Orthorhombic TaNbNi from first principles

TaNbNi was built from Ta2Pd (Fmmm; itself a constructed crystal) by replacing Pd by Ni, then replacing 50% of the Ta by Nb in an ordered pattern.

r2SCAN: meta-GGA DFT (our DFT code), gave the structure
HSE06: hybrid DFT (our DFT code), relaxed for itself
PBEsol: plane-wave DFT (our DFT code), relaxed for itself

Computing times, on virtual CPUs of a shared AMD EPYC server
Method | k-points | One run
r2SCAN (our DFT code) | 10×9×9 | 70 s on 1 CPU
r2SCAN (VASP) | 10×9×9 | not given
PBEsol (our DFT code) | 10×9×9 | 52 s on 1 CPU
r2SCAN (our DFT code, second run) | 10×9×9 | 58 s on 1 CPU
HSE06 (our DFT code) | 8×7×7 | 47 s on 4 CPUs
One run is the wall time to compute the 6-atom cell from scratch, at fixed geometry with those k-points, plus any analysis of its bands, orbitals and charges, which differs between methods.

The properties listed below are for a state with no moment on Ni. HSE06 tends to make a metal's bands too wide and its moments too large, so a GGA is often nearer to measurement. The density of states is a broadened average over interpolated bands, and can be 20% or more from the value at the Fermi level itself.

data_TaNbNi
_symmetry_space_group_name_H-M 'Cmmm'
_symmetry_Int_Tables_number 65
_cell_length_a 4.205
_cell_length_b 12.27
_cell_length_c 3.578
_cell_angle_alpha 90
_cell_angle_beta 90
_cell_angle_gamma 90
loop_
_atom_site_label
_atom_site_fract_x
_atom_site_fract_y
_atom_site_fract_z
Ni1 0 0 0
Ni2 0 0.5 0.5
Nb1 0 0.1546 0.5
Ta1 0 0.3453 0

Formation energy (eV/atom): r2SCAN gives −0.093, HSE06 gives −0.069, PBEsol gives −0.119
Volume per atom (Å³): r2SCAN gives 15.38, HSE06 gives 15.30, PBEsol gives 15.10
Bulk modulus (GPa): PBEsol gives 208
Density of states within 0.4 eV of E_F (states/eV per atom): r2SCAN gives 0.84, HSE06 gives 0.65, PBEsol gives 0.85
Shear modulus (GPa): PBEsol gives 69
Debye temperature from elasticity (K): PBEsol gives 322

It has no band gap in r2SCAN, and the states at the Fermi level are mainly Nb d, Ta d and Ni d. It has none in HSE06 either. The machine-learned potential MACE-MPA-0 disagrees on the shear modulus, giving 39 GPa.

At 0 K, r2SCAN finds no imaginary vibration at the zone centre.